Relaxed structures from a DFT study of a free-standing (110) film of 4 cation layers cut from rutile (P42/mnm) GeO2; 2×1 cell, with 5 H2O taken up on each face per 36 Å² cell

They can include metastable forms, forms that only their symmetry keeps from distorting, and reference structures, such as a clean host or a free molecule. Many lattices were held, and may come from another functional. Learned potentials proposed many of the starting structures, and made any amorphous part.

A film (16 Ge, 20 H and 42 O atoms), relaxed in r2SCAN+rVV10:
78
Lattice="5.7493 0 0 0 6.2284 0 0 0 32.3" pbc="T T F"
H 1.191 0.921 6.981
H 4.694 3.927 7.519
H 0.589 2.237 7.604
H 1.741 4.239 7.714
O 1.148 1.436 7.791
O 5.61 3.718 7.754
O 2.67 4.366 7.976
H 2.691 5.214 8.507
H 5.608 3.632 8.755
H 0.364 0.618 8.986
H 2.657 0.985 9.287
H 4.605 0.113 9.385
H 2.826 3.539 9.361
O 3.016 0.131 9.572
O 5.595 6.208 9.55
O 2.87 3.027 10.226
O 5.736 3.106 10.276
O 1.445 5.038 11.406
O 4.301 5.03 11.447
Ge 0.001 0.007 11.508
Ge 2.879 0.027 11.473
O 1.425 1.217 11.459
Ge 1.394 3.131 11.456
Ge 4.346 3.121 11.472
O 4.324 1.228 11.563
O 2.864 3.133 12.65
O 0.006 3.153 12.724
O 0.008 6.206 13.388
O 2.866 6.218 13.382
O 1.439 1.901 14.588
O 4.309 1.902 14.584
Ge 0.001 3.118 14.598
Ge 2.872 3.114 14.573
O 1.444 4.324 14.606
O 4.304 4.325 14.598
Ge 1.439 6.225 14.605
Ge 4.309 6.227 14.596
O 2.875 0.002 15.808
O 5.747 6.226 15.806
O 0 3.121 16.493
O 2.872 3.116 16.495
Ge 2.875 0.008 17.703
Ge 5.747 0.003 17.727
O 1.429 1.214 17.699
O 4.318 1.214 17.691
Ge 1.435 3.117 17.704
Ge 4.313 3.114 17.695
O 1.434 5.021 17.72
O 4.313 5.019 17.716
O 2.882 3.095 18.913
O 5.741 3.108 18.918
O 2.88 0.052 19.576
O 5.738 0.032 19.65
O 1.449 4.354 20.734
Ge 1.471 0.019 20.828
Ge 4.268 0.031 20.845
Ge 2.876 3.134 20.793
Ge 0.004 3.154 20.827
O 4.299 4.344 20.839
O 1.426 1.928 20.856
O 4.32 1.937 20.897
O 2.861 0.003 22.024
O 5.744 6.153 22.074
O 0.142 3.26 22.728
O 2.72 3.109 22.751
H 5.702 0.437 22.939
H 1.73 3.243 22.916
H 5.531 4.113 23.013
H 3.239 3.747 23.314
H 2.734 0.53 23.545
H 5.567 2.113 23.793
O 5.546 1.265 24.324
O 2.738 0.617 24.546
O 4.025 4.564 24.51
H 4.618 1.139 24.586
H 3.467 5.364 24.698
H 1.822 0.827 24.782
H 4.067 4.047 25.319

A film (16 Ge, 20 H and 42 O atoms), relaxed in r2SCAN+rVV10:
78
Lattice="5.7493 0 0 0 6.2284 0 0 0 32.3" pbc="T T F"
H 1.374 5.187 6.985
H 0.698 1.886 7.608
H 3.775 2.009 7.641
H 0.768 3.897 7.663
O 5.692 2.472 7.752
O 1.241 4.759 7.834
O 2.863 1.864 7.953
H 2.905 1.023 8.493
H 5.673 2.581 8.755
H 0.374 5.574 8.978
H 2.608 5.268 9.237
H 2.855 2.686 9.342
H 4.607 6.063 9.373
O 5.596 6.215 9.529
O 3.026 6.081 9.562
O 2.865 3.18 10.22
O 5.729 3.108 10.262
O 1.441 1.169 11.385
O 4.302 1.178 11.427
Ge 1.391 3.075 11.441
O 1.424 4.991 11.449
Ge 4.34 3.087 11.461
Ge 0 6.201 11.498
Ge 2.878 6.181 11.458
O 4.324 4.982 11.559
O 2.86 3.072 12.64
O 0.004 3.052 12.71
O 0.007 0.021 13.376
O 2.865 0.009 13.369
O 1.442 1.899 14.608
O 4.303 1.898 14.598
Ge -0.001 3.107 14.585
Ge 2.871 3.11 14.562
O 1.438 4.322 14.564
O 4.307 4.32 14.56
Ge 1.437 6.226 14.593
Ge 4.308 6.224 14.584
O 2.874 6.21 15.795
O 5.746 6.21 15.795
O 0 3.135 16.482
O 2.872 3.135 16.484
Ge 2.875 0.01 17.69
Ge 5.746 0.006 17.719
O 1.429 1.219 17.679
O 4.317 1.218 17.67
Ge 1.434 3.121 17.693
Ge 4.313 3.119 17.685
O 1.433 5.025 17.718
O 4.313 5.024 17.715
O 2.881 3.096 18.901
O 5.74 3.108 18.908
O 5.738 0.047 19.64
O 2.88 0.067 19.565
O 1.449 4.367 20.72
Ge 1.471 0.033 20.818
Ge 4.268 0.043 20.833
Ge 2.876 3.147 20.778
Ge 0.004 3.166 20.82
O 4.299 4.357 20.823
O 1.427 1.941 20.85
O 4.319 1.949 20.89
O 2.861 0.014 22.014
O 5.744 6.164 22.064
O 2.721 3.125 22.738
O 0.141 3.275 22.72
H 5.701 0.449 22.928
H 1.733 3.258 22.905
H 5.531 4.129 23.004
H 3.24 3.762 23.302
H 2.734 0.541 23.536
H 5.565 2.125 23.783
O 5.544 1.277 24.313
O 2.738 0.629 24.537
O 4.023 4.573 24.508
H 4.616 1.15 24.576
H 3.465 5.374 24.695
H 1.822 0.84 24.772
H 4.054 4.052 25.315

A film (16 Ge, 20 H and 42 O atoms), relaxed in r2SCAN+rVV10:
78
Lattice="5.7493 0 0 0 6.2284 0 0 0 32.1" pbc="T T F"
H 1.186 0.925 7.003
H 4.69 3.933 7.539
H 0.587 2.242 7.623
H 1.735 4.244 7.738
O 1.147 1.443 7.811
O 5.605 3.724 7.774
O 2.663 4.37 8
H 2.685 5.219 8.529
H 5.602 3.637 8.775
H 0.363 0.626 9.006
H 2.654 0.993 9.305
H 4.604 0.121 9.404
H 2.823 3.544 9.382
O 3.015 0.14 9.59
O 5.593 6.216 9.57
O 2.868 3.032 10.247
O 5.734 3.11 10.296
O 1.444 5.044 11.421
Ge 0 0.013 11.529
Ge 2.877 0.033 11.49
O 1.423 1.223 11.481
Ge 1.392 3.137 11.475
Ge 4.345 3.126 11.493
O 4.3 5.036 11.464
O 4.323 1.233 11.586
O 2.862 3.142 12.669
O 0.005 3.162 12.745
O 0.007 6.205 13.407
O 2.864 6.218 13.4
Ge 1.438 0 14.624
Ge 4.308 0.002 14.613
O 1.438 1.904 14.604
O 4.307 1.905 14.595
Ge 2.872 3.116 14.588
Ge 5.748 3.12 14.623
O 1.443 4.327 14.635
O 4.302 4.328 14.621
O 2.876 0.012 15.824
O 5.744 0.01 15.824
O 2.877 3.105 16.515
O 5.743 3.106 16.517
Ge 2.872 0 17.717
Ge 5.748 0.001 17.743
O 1.432 1.211 17.727
O 4.313 1.211 17.739
Ge 1.442 3.115 17.717
Ge 4.303 3.114 17.73
O 1.431 5.018 17.71
O 4.314 5.018 17.723
O 0.008 3.124 18.927
O 2.863 3.125 18.952
O 2.862 6.212 19.596
O 0.008 6.218 19.659
O 4.317 1.892 20.792
Ge 5.747 3.104 20.799
O 4.326 4.323 20.836
Ge 4.275 6.224 20.836
O 1.423 1.903 20.873
Ge 2.876 3.102 20.884
O 1.424 4.313 20.916
Ge 1.471 6.224 20.855
O 2.88 0.004 22.039
O 5.744 0.065 22.079
O 3.021 3.024 22.764
O 5.577 3.134 22.775
H 4.574 3.012 22.927
H 0.038 5.761 22.912
H 2.807 3.877 23.172
H 0.346 2.459 23.326
H 3.096 5.84 23.561
H 2.069 1.872 23.771
H 1.046 0.812 24.385
O 1.292 1.751 24.36
O 3.296 5.397 24.442
H 0.468 4.463 24.526
O 0.206 5.39 24.588
H 4.97 5.38 24.701
H 2.716 5.798 25.097

A film (16 Ge, 20 H and 42 O atoms), relaxed in r2SCAN+rVV10:
78
Lattice="5.7493 0 0 0 6.2284 0 0 0 31.9" pbc="T T F"
H 1.421 5.027 6.984
H 4.689 2.036 7.561
H 1.889 2.227 7.566
O 1.496 4.497 7.782
O 2.758 1.927 7.88
O 5.601 1.919 7.875
H 5.601 1.044 8.374
H 2.652 1.058 8.368
H 2.145 4.984 8.352
H 0.355 5.32 8.993
H 2.867 2.685 9.188
H 5.713 2.705 9.171
H 3.914 5.927 9.2
O 2.949 6.058 9.367
O 5.617 6.074 9.378
O 2.885 3.165 10.093
O 5.745 3.174 10.085
O 1.436 1.178 11.179
O 4.319 1.186 11.223
Ge 2.871 6.174 11.229
Ge 5.744 6.174 11.237
Ge 1.44 3.072 11.314
Ge 4.314 3.078 11.332
O 1.433 4.968 11.322
O 4.306 4.961 11.396
O 0.01 3.045 12.509
O 2.867 3.042 12.511
O 0.006 0.026 13.162
O 2.866 0.028 13.16
O 1.437 1.901 14.434
O 4.312 1.9 14.422
Ge 0 3.108 14.421
Ge 2.874 3.108 14.421
O 1.437 4.319 14.377
O 4.312 4.318 14.369
Ge 1.437 6.227 14.373
Ge 4.311 6.226 14.362
O 2.877 6.204 15.584
O 5.746 6.204 15.584
O 2.877 3.139 16.314
O 5.746 3.139 16.315
Ge 0 0.006 17.477
Ge 2.873 0.006 17.477
O 1.437 1.213 17.464
O 4.311 1.214 17.476
Ge 1.437 3.115 17.525
Ge 4.312 3.117 17.536
O 1.437 5.024 17.521
O 4.311 5.025 17.529
O 0.008 3.086 18.738
O 2.868 3.088 18.736
O 0.006 0.072 19.387
O 2.864 0.069 19.389
O 4.317 4.381 20.502
Ge 1.434 0.042 20.584
Ge 4.309 0.036 20.566
O 1.441 4.375 20.576
O 1.438 1.936 20.719
O 4.304 1.928 20.675
Ge 0.003 3.168 20.669
Ge 2.879 3.169 20.661
O 2.878 6.168 21.814
O 5.738 6.177 21.806
O 3.005 3.269 22.52
O 5.674 3.284 22.531
H 0.007 0.429 22.711
H 2.91 0.41 22.727
H 4.71 3.415 22.699
H 2.519 4.024 22.904
H 0.223 2.056 23.531
H 3.021 2.07 23.525
H 0.728 4.359 23.55
O 0.116 1.186 24.018
O 3.022 1.195 24.024
O 1.374 4.845 24.123
H 0.984 0.886 24.334
H 3.934 1.077 24.337
H 1.454 4.309 24.916

A film (16 Ge, 20 H and 42 O atoms), relaxed in r2SCAN+rVV10:
78
Lattice="5.7493 0 0 0 6.2284 0 0 0 32.1" pbc="T T F"
H 1.441 5.015 6.993
H 3.897 2.007 7.579
H 0.951 2.202 7.581
O 1.36 4.477 7.786
O 0.084 1.906 7.903
O 2.987 1.889 7.901
H 0.194 1.037 8.392
H 2.992 1.015 8.402
H 0.717 4.964 8.361
H 2.509 5.292 9.022
H 2.893 2.68 9.191
H 5.74 2.666 9.206
H 4.701 5.901 9.225
O 2.995 6.048 9.402
O 5.665 6.037 9.392
O 5.728 3.148 10.111
O 2.868 3.158 10.102
O 1.429 1.161 11.198
O 4.295 1.168 11.242
Ge 1.426 3.055 11.332
Ge 4.3 3.061 11.349
O 1.432 4.95 11.348
Ge 2.871 6.156 11.263
Ge 5.744 6.157 11.255
O 4.308 4.944 11.422
O 2.855 3.026 12.528
O 5.747 3.022 12.528
O 2.858 0.016 13.187
O 5.747 0.018 13.186
O 4.302 1.89 14.447
Ge 2.864 3.098 14.438
Ge 5.74 3.097 14.432
O 1.427 4.308 14.392
O 4.302 4.307 14.384
Ge 1.429 6.217 14.402
Ge 4.301 6.215 14.391
O 1.427 1.891 14.459
O 2.867 6.192 15.614
O 5.736 6.191 15.613
O 2.867 3.138 16.328
O 5.735 3.14 16.329
Ge 2.863 0.007 17.526
Ge 5.739 0.003 17.508
O 1.427 1.214 17.482
O 4.299 1.214 17.494
Ge 1.422 3.115 17.531
Ge 4.304 3.115 17.542
O 1.431 5.019 17.552
O 4.295 5.02 17.56
O 2.854 3.073 18.737
O 5.744 3.09 18.756
O 5.747 0.069 19.39
O 2.855 0.087 19.453
O 4.27 4.366 20.538
Ge 1.397 0.031 20.645
Ge 4.335 0.029 20.627
Ge 2.856 3.14 20.615
O 1.441 4.357 20.605
O 4.303 1.935 20.701
Ge 5.731 3.163 20.684
O 1.426 1.944 20.76
O 5.74 6.171 21.832
O 2.876 0.062 21.885
O 2.992 3.35 22.558
O 5.605 3.361 22.559
H 3.988 3.387 22.712
H 0.081 4.296 22.7
H 2.928 5.702 22.667
H 5.666 0.668 23.223
H 2.604 2.697 23.252
H 5.311 2.033 23.784
O 5.491 1.127 24.103
H 1.312 1.675 24.487
O 2.254 1.958 24.547
O 3.482 5.661 24.457
H 4.312 6.193 24.511
H 2.718 1.106 24.623
H 3.522 4.955 25.107

A film (16 Ge, 20 H and 42 O atoms), relaxed in r2SCAN+rVV10:
78
Lattice="5.7493 0 0 0 6.2284 0 0 0 32.3" pbc="T T F"
H 0.638 1.832 6.999
H 5.598 4.226 7.474
O 0.597 2.548 7.639
H 1.435 3.068 7.592
H 4.194 4.792 7.621
O 5.135 5.078 7.56
O 2.623 4.224 8.004
H 2.44 5.128 8.325
H 2.804 3.766 8.882
H 5.491 5.805 8.868
H 1.13 0.254 9.409
H 2.979 1.157 9.414
H 0.066 2.587 9.442
O 0.134 0.221 9.564
O 2.748 0.224 9.562
O 0.017 3.17 10.229
O 2.882 3.05 10.281
Ge 2.872 0.037 11.439
O 1.444 5.038 11.427
O 4.316 5.047 11.37
Ge 5.746 0.016 11.511
O 4.331 1.233 11.508
Ge 1.477 3.131 11.486
Ge 4.287 3.133 11.468
O 1.411 1.242 11.574
O 2.887 3.165 12.725
O 5.745 3.184 12.66
O 2.883 6.211 13.368
O 5.744 6.196 13.389
Ge 1.444 0 14.588
O 1.433 1.906 14.577
O 4.32 1.905 14.582
Ge 0 3.123 14.579
Ge 2.878 3.119 14.607
O 1.437 4.327 14.608
O 4.316 4.327 14.616
Ge 4.308 6.228 14.597
O 0.003 0.002 15.802
O 2.875 0.005 15.802
O 0 3.123 16.5
O 2.877 3.119 16.501
Ge 0.003 0.007 17.695
Ge 2.874 0.011 17.72
O 1.441 1.215 17.683
O 4.311 1.215 17.691
Ge 1.433 3.116 17.706
Ge 4.318 3.116 17.713
O 1.445 5.022 17.722
O 4.307 5.023 17.726
O 0.007 3.1 18.935
O 2.868 3.084 18.914
O 0.011 0.059 19.577
O 2.869 0.078 19.64
O 4.285 4.363 20.726
Ge 1.411 0.027 20.833
Ge 4.35 0.025 20.815
Ge 2.87 3.138 20.794
O 1.455 4.355 20.793
O 1.44 1.941 20.935
O 4.317 1.932 20.877
Ge 5.745 3.16 20.863
O 0.006 6.171 22.02
O 2.891 0.063 22.072
O 3.008 3.346 22.739
O 5.621 3.351 22.74
H 4.004 3.379 22.893
H 0.101 4.284 22.885
H 2.94 5.71 22.86
H 5.676 0.662 23.415
H 2.615 2.701 23.436
H 5.315 2.026 23.971
O 5.496 1.122 24.292
H 1.315 1.688 24.676
O 2.256 1.975 24.739
O 3.47 5.675 24.661
H 4.308 6.196 24.706
H 2.721 1.124 24.827
H 3.513 4.96 25.301
